Relaxed crystal structures

Co6Ir (Fm-3m), relaxed in r2SCAN:
{"group": "Fm-3m", "cell": {"a": 7.107}, "sites": [["Co", "24d", 0, 0.25, 0.25], ["Ir", "4a", 0, 0, 0]]}

Co6Ir (P63/m), relaxed in r2SCAN:
{"group": "P6_3/m", "cell": {"a": 6.682, "c": 4.097}, "sites": [["Ir", "2c", "1/3", "2/3", 0.25], ["Co", "6h", 0.7699, 0.8096, 0.25], ["Co", "6h", 0.9051, 0.5296, 0.25]]}

Co6Ir (R-3), relaxed in r2SCAN:
{"group": "R-3", "cell": {"a": 6.71, "c": 6.214}, "sites": [["Ir", "3a", 0, 0, 0], ["Co", "18f", 0.4307, 0.143, -0.0042]]}

Co6Ir (R-3m), relaxed in r2SCAN:
{"group": "R-3m", "cell": {"a": 2.562, "c": 42.906}, "sites": [["Ir", "3a", 0, 0, 0], ["Co", "6c", 0, 0, 0.1434], ["Co", "6c", 0, 0, 0.2828], ["Co", "6c", 0, 0, 0.4301]]}

Co6Ir (I4/mmm), relaxed in r2SCAN:
{"group": "I4/mmm", "cell": {"a": 3.58, "c": 25.904}, "sites": [["Ir", "4e", 0, 0, 0.0719], ["Co", "4c", 0, 0.5, 0], ["Co", "4e", 0, 0, 0.4282], ["Co", "8g", 0, 0.5, 0.142], ["Co", "4e", 0, 0, 0.2079], ["Co", "4e", 0, 0, 0.2937]]}

Co6Ir (P-3m1), relaxed in r2SCAN:
{"group": "P-3m1", "cell": {"a": 5.07, "c": 14.326}, "sites": [["Co", "1a", 0, 0, 0], ["Co", "3e", 0.5, 0, 0], ["Co", "2d", "1/3", "2/3", 0.1422], ["Co", "6i", 0.8356, 0.1644, 0.1393], ["Ir", "2d", "2/3", "1/3", 0.2844], ["Co", "6i", 0.1641, 0.8359, 0.2809], ["Ir", "2d", "1/3", "2/3", 0.4269], ["Co", "6i", 0.8373, 0.1627, 0.4285]]}

Co6Ir (C2/m), relaxed in r2SCAN:
{"group": "C2/m", "cell": {"a": 8.017, "b": 3.582, "c": 5.667, "beta": 98.03}, "sites": [["Ir", "2a", 0, 0, 0], ["Co", "4i", 0.2844, 0, 0.8496], ["Co", "4i", 0.1446, 0, 0.432], ["Co", "4i", 0.4273, 0, 0.2944]]}

Co6Ir (R-3m), relaxed in r2SCAN:
{"group": "R-3m", "cell": {"a": 5.08, "c": 43.536}, "sites": [["Co", "3a", 0, 0, 0], ["Co", "9e", 0.5, 0, 0], ["Ir", "6c", 0, 0, 0.143], ["Co", "18h", 0.4977, 0.5023, 0.1419], ["Ir", "6c", 0, 0, 0.2858], ["Co", "18h", 0.5001, 0.4999, 0.2859], ["Co", "6c", 0, 0, 0.4279], ["Co", "18h", 0.5006, 0.4994, 0.4284]]}

Co6Ir (C2/m), relaxed in r2SCAN:
{"group": "C2/m", "cell": {"a": 4.396, "b": 7.621, "c": 14.568, "beta": 95.89}, "sites": [["Ir", "2a", 0, 0, 0], ["Co", "4g", 0, 0.3336, 0], ["Co", "4i", 0.7141, 0, 0.1436], ["Co", "8j", 0.7139, 0.3303, 0.1435], ["Ir", "4i", 0.4281, 0, 0.287], ["Co", "8j", 0.4287, 0.3334, 0.2871], ["Co", "4i", 0.1409, 0, 0.431], ["Co", "8j", 0.1443, 0.3321, 0.4308]]}

Co6Ir (C2/c), relaxed in r2SCAN:
{"group": "C2/c", "cell": {"a": 8.569, "b": 4.369, "c": 8.625, "beta": 101.15}, "sites": [["Co", "8f", 0.0748, 0.0859, 0.398], ["Co", "8f", 0.1492, 0.4179, 0.0374], ["Co", "8f", 0.2112, 0.0754, 0.6782], ["Ir", "4e", 0, 0.5838, 0.25]]}
